Relaxed structures: V(110) on TiAl-ended Ti3AlC(001) (antiperovskite structure)

The metal film is strained to fit the substrate, and the learned potential PET-MAD placed it. DFT then relaxed the substrate's upper half and the film's two nearest planes, with the rest of the film rigid.

The interface (6 Al, 6 C, 18 Ti and 32 V atoms), relaxed in r2SCAN+rVV10:
62
Lattice="4.1604 4.1604 0 -8.3208 4.1604 0 0 0 25.9458" pbc="T T F"
C -2.08 2.08 5.5
C 2.081 2.081 5.5
C -2.08 6.241 5.5
Ti -4.161 2.08 5.815
Ti 0 2.08 5.815
Ti -6.241 4.16 5.813
Ti -2.08 4.16 5.813
Ti 2.08 4.16 5.813
Ti -4.161 6.241 5.815
Al 0 0 7.747
Ti -2.08 2.08 7.747
Ti 2.08 2.08 7.747
Al -4.16 4.16 7.747
Al 0 4.16 7.747
Ti -2.08 6.241 7.747
Ti -4.162 2.082 9.802
C -2.078 2.075 9.837
Ti -0.001 2.073 9.818
C 2.074 2.083 9.838
Ti -6.24 4.16 9.803
Ti -2.068 4.16 9.826
Ti 2.072 4.16 9.818
Ti -4.161 6.253 9.826
C -2.084 6.238 9.859
Al -4.254 4.065 11.792
Al 0.039 0.054 11.861
Al 0.048 4.198 11.86
Ti -2.072 2.182 11.954
Ti -2.132 6.194 11.97
Ti -6.136 6.253 11.955
V -0.38 1.724 13.974
V 1.707 3.791 13.974
V -3.48 1.956 14.09
V -1.317 4.059 14.137
V -6.378 4.861 14.097
V -4.274 7.025 14.146
V -3.832 4.509 14.277
V -1.816 6.521 14.418
V 0.445 2.544 16.116
V -2.183 3.002 16.148
V -7.421 4.094 16.147
V 2.526 4.624 16.117
V -0.084 5.077 16.145
V -5.336 6.156 16.15
V -4.827 3.51 16.238
V -2.776 5.562 16.244
V -0.618 1.48 18.193
V -3.218 2 18.193
V 1.462 3.56 18.193
V -1.138 4.08 18.193
V -3.738 4.6 18.193
V -6.339 5.12 18.193
V -1.658 6.68 18.193
V -4.258 7.2 18.193
V 0.422 2.52 20.297
V -2.178 3.04 20.297
V -4.778 3.56 20.297
V -7.379 4.08 20.297
V 2.502 4.6 20.297
V -0.098 5.12 20.297
V -2.698 5.64 20.297
V -5.298 6.16 20.297

The substrate's slab alone (6 Al, 6 C and 18 Ti atoms), relaxed in r2SCAN+rVV10:
30
Lattice="4.1604 4.1604 0 -8.3208 4.1604 0 0 0 25.9458" pbc="T T F"
C -2.08 2.08 5.5
C 2.081 2.081 5.5
C -2.08 6.241 5.5
Ti -4.161 2.08 5.815
Ti 0 2.08 5.815
Ti -6.241 4.16 5.813
Ti -2.08 4.16 5.813
Ti 2.08 4.16 5.813
Ti -4.161 6.241 5.815
Al 0 0 7.747
Ti -2.08 2.08 7.747
Ti 2.08 2.08 7.747
Al -4.16 4.16 7.747
Al 0 4.16 7.747
Ti -2.08 6.241 7.747
Ti -4.16 2.08 9.827
C -2.08 2.08 9.827
Ti 0 2.08 9.827
C 2.08 2.08 9.827
Ti -6.241 4.16 9.827
Ti -2.08 4.16 9.827
Ti 2.08 4.16 9.827
Ti -4.16 6.241 9.827
C -2.08 6.241 9.827
Al 0 0 11.765
Al -4.16 4.16 11.765
Al 0 4.16 11.765
Ti -2.081 2.08 11.875
Ti 2.08 2.08 11.875
Ti -2.081 6.241 11.875

The strained film alone (32 V atoms), relaxed in r2SCAN+rVV10:
32
Lattice="4.1604 4.1604 0 -8.3208 4.1604 0 0 0 25.9458" pbc="T T F"
V -0.842 1.47 14.38
V -3.442 1.991 14.38
V 1.238 3.551 14.38
V -1.362 4.071 14.38
V -3.962 4.591 14.38
V -6.562 5.111 14.38
V -1.882 6.671 14.38
V -4.482 7.191 14.38
V 0.199 2.511 16.292
V -2.401 3.031 16.292
V -5.001 3.551 16.292
V -7.602 4.071 16.292
V 2.279 4.591 16.292
V -0.321 5.111 16.292
V -2.921 5.631 16.292
V -5.521 6.151 16.292
V -0.838 1.472 18.334
V -3.439 1.992 18.334
V 1.242 3.552 18.334
V -1.358 4.072 18.334
V -3.959 4.592 18.334
V -6.559 5.112 18.334
V -1.879 6.672 18.334
V -4.479 7.192 18.334
V 0.202 2.512 20.438
V -2.399 3.032 20.438
V -4.999 3.552 20.438
V -7.599 4.072 20.438
V 2.282 4.592 20.438
V -0.318 5.112 20.438
V -2.919 5.632 20.438
V -5.519 6.152 20.438
